Relaxed crystal structures

WIr3Si4 (P-6m2), relaxed in r2SCAN:
{"group": "P-6m2", "cell": {"a": 6.054, "c": 3.552}, "sites": [["W", "1a", 0, 0, 0], ["Ir", "3j", 0.5015, 0.4985, 0], ["Si", "1d", "1/3", "2/3", 0.5], ["Si", "3k", 0.8282, 0.1718, 0.5]]}

WIr3Si4 (R3), relaxed in r2SCAN:
{"group": "R3", "cell": {"a": 6.824, "c": 8.424}, "sites": [["W", "3a", 0, 0, 0.135], ["Ir", "9b", 0.3183, 0.4172, 0.3072], ["Si", "3a", 0, 0, 0.8481], ["Si", "9b", 0.9407, 0.2135, 0.396]]}

WIr3Si4 (Pm), relaxed in r2SCAN:
{"group": "Pm", "cell": {"a": 5.838, "b": 2.941, "c": 6.524, "beta": 89.92}, "sites": [["W", "1a", 0.005, 0, 0.2], ["Ir", "1a", 0.5034, 0, 0.2981], ["Ir", "1b", 0.9887, 0.5, 0.8097], ["Ir", "1b", 0.4883, 0.5, 0.7097], ["Si", "1a", 0.1795, 0, 0.5556], ["Si", "1a", 0.6788, 0, 0.9514], ["Si", "1b", 0.8072, 0.5, 0.4604], ["Si", "1b", 0.3164, 0.5, 0.0529]]}

WIr3Si4 (C2/m), relaxed in r2SCAN:
{"group": "C2/m", "cell": {"a": 110.811, "b": 3.251, "c": 6.31, "beta": 90.65}, "sites": [["W", "4i", 0.0001, 0, 0.25], ["W", "4i", 0.5143, 0, 0.0001], ["W", "4i", 0.5144, 0, 0.5058], ["W", "4i", 0.0488, 0, 0.255], ["W", "4i", 0.0497, 0, 0.766], ["Si", "4i", 0.0256, 0, 0.258], ["Si", "4i", 0.0259, 0, 0.7529], ["Si", "4i", 0.5377, 0, 0.0098], ["Si", "4i", 0.5385, 0, 0.5112], ["Si", "4i", 0.5606, 0, 0.0456], ["Si", "4i", 0.0671, 0, 0.5104], ["Ir", "4i", 0.076, 0, 0.1651], ["Ir", "4i", 0.5738, 0, 0.7532], ["Si", "4i", 0.5848, 0, 0.4008], ["Si", "4i", 0.0916, 0, 0.9053], ["Ir", "4i", 0.1006, 0, 0.2689], ["Ir", "4i", 0.5996, 0, 0.6796], ["Si", "4i", 0.6094, 0, 0.0373], ["Si", "4i", 0.1163, 0, 0.5369], ["Ir", "4i", 0.1253, 0, 0.1794], ["Ir", "4i", 0.6249, 0, 0.768], ["Si", "4i", 0.6343, 0, 0.4135], ["Si", "4i", 0.1411, 0, 0.9154], ["Ir", "4i", 0.1502, 0, 0.2752], ["Ir", "4i", 0.6501, 0, 0.6869], ["Si", "4i", 0.6592, 0, 0.0452], ["Si", "4i", 0.166, 0, 0.5464], ["Ir", "4i", 0.1751, 0, 0.1909], ["Ir", "4i", 0.6751, 0, 0.7791], ["Si", "4i", 0.6842, 0, 0.4242], ["Si", "4i", 0.191, 0, 0.9256], ["Ir", "4i", 0.2, 0, 0.2844], ["Ir", "4i", 0.7001, 0, 0.6963], ["Si", "4i", 0.7092, 0, 0.0548], ["Si", "4i", 0.216, 0, 0.5561], ["Ir", "4i", 0.225, 0, 0.201], ["Ir", "4i", 0.7251, 0, 0.7891], ["Si", "4i", 0.7341, 0, 0.4341], ["Si", "4i", 0.2409, 0, 0.9354], ["Ir", "4i", 0.25, 0, 0.2941]]}

WIr3Si4 (Pmc21), relaxed in r2SCAN:
{"group": "Pmc2_1", "cell": {"a": 3.24, "b": 61, "c": 5.696}, "sites": [["W", "2a", 0, -0.0001, 0.0049], ["Si", "2b", 0.5, 0.0224, 0.2547], ["Si", "2b", 0.5, 0.0223, 0.7552], ["Si", "2a", 0, 0.0448, 0.004], ["Si", "2a", 0, 0.0447, 0.5061], ["W", "2b", 0.5, 0.0652, 0.2558], ["W", "2b", 0.5, 0.0658, 0.7544], ["W", "2a", 0, 0.094, 0.0053], ["W", "2a", 0, 0.0952, 0.5], ["Si", "2b", 0.5, 0.1198, 0.2653], ["Si", "2b", 0.5, 0.1187, 0.7364], ["Ir", "2a", 0, 0.1402, -0.0181], ["Ir", "2a", 0, 0.1433, 0.4847], ["Si", "2b", 0.5, 0.1641, 0.8144], ["Si", "2a", 0, 0.1756, 0.1824], ["Ir", "2b", 0.5, 0.1882, 0.4928], ["Ir", "2b", 0.5, 0.1999, 0.9956], ["Si", "2a", 0, 0.213, 0.6751], ["Si", "2b", 0.5, 0.2263, 0.3127], ["Ir", "2a", 0, 0.2409, -0.0072], ["Ir", "2a", 0, 0.2492, 0.4938], ["Si", "2b", 0.5, 0.2644, 0.8147], ["Si", "2a", 0, 0.2771, 0.1775], ["Ir", "2b", 0.5, 0.2913, 0.4957], ["Ir", "2b", 0.5, 0.3009, 0.9959], ["Si", "2a", 0, 0.3151, 0.6775], ["Si", "2b", 0.5, 0.328, 0.3146], ["Ir", "2a", 0, 0.3425, -0.0039], ["Ir", "2a", 0, 0.3516, 0.4962], ["Si", "2b", 0.5, 0.3662, 0.8148], ["Si", "2a", 0, 0.379, 0.1781], ["Ir", "2b", 0.5, 0.3934, 0.4965], ["Ir", "2b", 0.5, 0.4027, 0.9965], ["Si", "2a", 0, 0.4171, 0.6782], ["Si", "2b", 0.5, 0.4299, 0.3149], ["Ir", "2a", 0, 0.4444, -0.0034], ["Ir", "2a", 0, 0.4536, 0.4966], ["Si", "2b", 0.5, 0.4681, 0.8149], ["Si", "2a", 0, 0.4809, 0.1782], ["Ir", "2b", 0.5, 0.4954, 0.4964]]}

WIr3Si4 (Pmc21), relaxed in r2SCAN:
{"group": "Pmc2_1", "cell": {"a": 6.473, "b": 6.362, "c": 5.574}, "sites": [["W", "2a", 0, 0.9539, 0.005], ["Ir", "2b", 0.5, 0.9603, 0.0091], ["Ir", "4c", 0.2582, 0.4435, 0.4972], ["Si", "4c", 0.2573, 0.1975, 0.8267], ["Si", "2a", 0, 0.3255, 0.1732], ["Si", "2b", 0.5, 0.3112, 0.1876]]}

WIr3Si4 (Cm), relaxed in r2SCAN:
{"group": "Cm", "cell": {"a": 11.184, "b": 6.458, "c": 6.36, "beta": 90.35}, "sites": [["W", "2a", 0.0105, 0, 0.2], ["W", "2a", 0.233, 0, 0.305], ["Ir", "2a", 0.4963, 0, 0.2145], ["Ir", "2a", 0.7528, 0, 0.2853], ["Ir", "4b", 0.4955, 0.2282, 0.8084], ["Ir", "4b", 0.2462, 0.2324, 0.6932], ["Si", "2a", 0.074, 0, 0.5873], ["Si", "2a", 0.5987, 0, 0.5599], ["Si", "2a", 0.3343, 0, 0.9541], ["Si", "2a", 0.8418, 0, 0.9112], ["Si", "4b", 0.4101, 0.2533, 0.4463], ["Si", "4b", 0.162, 0.2628, 0.0482]]}

WIr3Si4 (P21/m), relaxed in r2SCAN:
{"group": "P2_1/m", "cell": {"a": 10.995, "b": 3.456, "c": 6.151, "beta": 90.37}, "sites": [["W", "2e", 0.0045, 0.25, 0.1649], ["Ir", "2e", 0.4989, 0.25, 0.2039], ["Ir", "2e", 0.2485, 0.25, 0.2966], ["Ir", "2e", 0.7504, 0.25, 0.2995], ["Si", "2e", 0.0961, 0.25, 0.5746], ["Si", "2e", 0.586, 0.25, 0.5731], ["Si", "2e", 0.3448, 0.25, 0.9198], ["Si", "2e", 0.8167, 0.25, 0.9292]]}

WIr3Si4 (P21/m), relaxed in r2SCAN:
{"group": "P2_1/m", "cell": {"a": 55.974, "b": 3.226, "c": 6.361, "beta": 89.98}, "sites": [["W", "2e", 0.0007, 0.25, 0.1727], ["W", "2e", 0.0532, 0.25, 0.3266], ["W", "2e", 0.1034, 0.25, 0.1726], ["W", "2e", 0.9488, 0.25, 0.3269], ["W", "2e", 0.8975, 0.25, 0.1691], ["Ir", "2e", 0.1538, 0.25, 0.2993], ["Ir", "2e", 0.2034, 0.25, 0.2073], ["Ir", "2e", 0.2529, 0.25, 0.2944], ["Ir", "2e", 0.3023, 0.25, 0.207], ["Ir", "2e", 0.3517, 0.25, 0.294], ["Ir", "2e", 0.4012, 0.25, 0.2067], ["Ir", "2e", 0.4506, 0.25, 0.2937], ["Ir", "2e", 0.5, 0.25, 0.2064], ["Ir", "2e", 0.5494, 0.25, 0.2935], ["Ir", "2e", 0.5988, 0.25, 0.2061], ["Ir", "2e", 0.6483, 0.25, 0.2932], ["Ir", "2e", 0.6977, 0.25, 0.2058], ["Ir", "2e", 0.7471, 0.25, 0.2929], ["Ir", "2e", 0.7964, 0.25, 0.2055], ["Ir", "2e", 0.8463, 0.25, 0.2918], ["Si", "2e", 0.0166, 0.25, 0.5582], ["Si", "2e", 0.0678, 0.25, 0.9406], ["Si", "2e", 0.122, 0.25, 0.5624], ["Si", "2e", 0.1727, 0.25, 0.9366], ["Si", "2e", 0.2216, 0.25, 0.5623], ["Si", "2e", 0.271, 0.25, 0.939], ["Si", "2e", 0.3204, 0.25, 0.5621], ["Si", "2e", 0.3698, 0.25, 0.9388], ["Si", "2e", 0.4192, 0.25, 0.5618], ["Si", "2e", 0.4686, 0.25, 0.9386], ["Si", "2e", 0.518, 0.25, 0.5615], ["Si", "2e", 0.5675, 0.25, 0.9383], ["Si", "2e", 0.6169, 0.25, 0.5612], ["Si", "2e", 0.6663, 0.25, 0.938], ["Si", "2e", 0.7157, 0.25, 0.561], ["Si", "2e", 0.765, 0.25, 0.9374], ["Si", "2e", 0.8143, 0.25, 0.5598], ["Si", "2e", 0.8614, 0.25, 0.9349], ["Si", "2e", 0.9119, 0.25, 0.5529], ["Si", "2e", 0.9646, 0.25, 0.9397]]}

WIr3Si4 (P21/m), relaxed in r2SCAN:
{"group": "P2_1/m", "cell": {"a": 6.311, "b": 3.265, "c": 22.213, "beta": 98.26}, "sites": [["W", "2e", 0.1139, 0.25, 0.1129], ["W", "2e", 0.8207, 0.25, 0.9858], ["Ir", "2e", 0.081, 0.25, 0.248], ["Ir", "2e", 0.206, 0.25, 0.5002], ["Ir", "2e", 0.2302, 0.25, 0.3744], ["Ir", "2e", 0.3313, 0.25, 0.7514], ["Ir", "2e", 0.358, 0.25, 0.6257], ["Ir", "2e", 0.5033, 0.25, 0.8763], ["Si", "2e", 0.0231, 0.25, 0.6707], ["Si", "2e", 0.1756, 0.25, 0.9222], ["Si", "2e", 0.4618, 0.25, 0.2952], ["Si", "2e", 0.4893, 0.25, 0.0447], ["Si", "2e", 0.5866, 0.25, 0.5455], ["Si", "2e", 0.7158, 0.25, 0.7938], ["Si", "2e", 0.7768, 0.25, 0.1693], ["Si", "2e", 0.8965, 0.25, 0.4202]]}

WIr3Si4 (P21/m), relaxed in r2SCAN:
{"group": "P2_1/m", "cell": {"a": 6.328, "b": 3.233, "c": 44.134, "beta": 90.19}, "sites": [["W", "2e", 0.8252, 0.25, 0.994], ["W", "2e", 0.0704, 0.25, 0.0561], ["W", "2e", 0.5819, 0.25, 0.9309], ["W", "2e", 0.3003, 0.25, 0.1181], ["Ir", "2e", 0.3232, 0.25, 0.876], ["Ir", "2e", 0.2007, 0.25, 0.1859], ["Ir", "2e", 0.2015, 0.25, 0.3119], ["Ir", "2e", 0.2046, 0.25, 0.4373], ["Ir", "2e", 0.2074, 0.25, 0.5628], ["Ir", "2e", 0.2104, 0.25, 0.6882], ["Ir", "2e", 0.2117, 0.25, 0.8137], ["Ir", "2e", 0.288, 0.25, 0.249], ["Ir", "2e", 0.2911, 0.25, 0.3746], ["Ir", "2e", 0.294, 0.25, 0.5001], ["Ir", "2e", 0.2969, 0.25, 0.6255], ["Ir", "2e", 0.3003, 0.25, 0.7509], ["Si", "2e", 0.4657, 0.25, 0.0237], ["Si", "2e", 0.7128, 0.25, 0.0839], ["Si", "2e", 0.221, 0.25, 0.9616], ["Si", "2e", 0.974, 0.25, 0.8989], ["Si", "2e", 0.9361, 0.25, 0.1467], ["Si", "2e", 0.5572, 0.25, 0.2096], ["Si", "2e", 0.5582, 0.25, 0.3347], ["Si", "2e", 0.5611, 0.25, 0.4601], ["Si", "2e", 0.564, 0.25, 0.5856], ["Si", "2e", 0.5672, 0.25, 0.7109], ["Si", "2e", 0.5737, 0.25, 0.8349], ["Si", "2e", 0.9327, 0.25, 0.272], ["Si", "2e", 0.9356, 0.25, 0.3974], ["Si", "2e", 0.9385, 0.25, 0.5229], ["Si", "2e", 0.9414, 0.25, 0.6483], ["Si", "2e", 0.9444, 0.25, 0.7735]]}
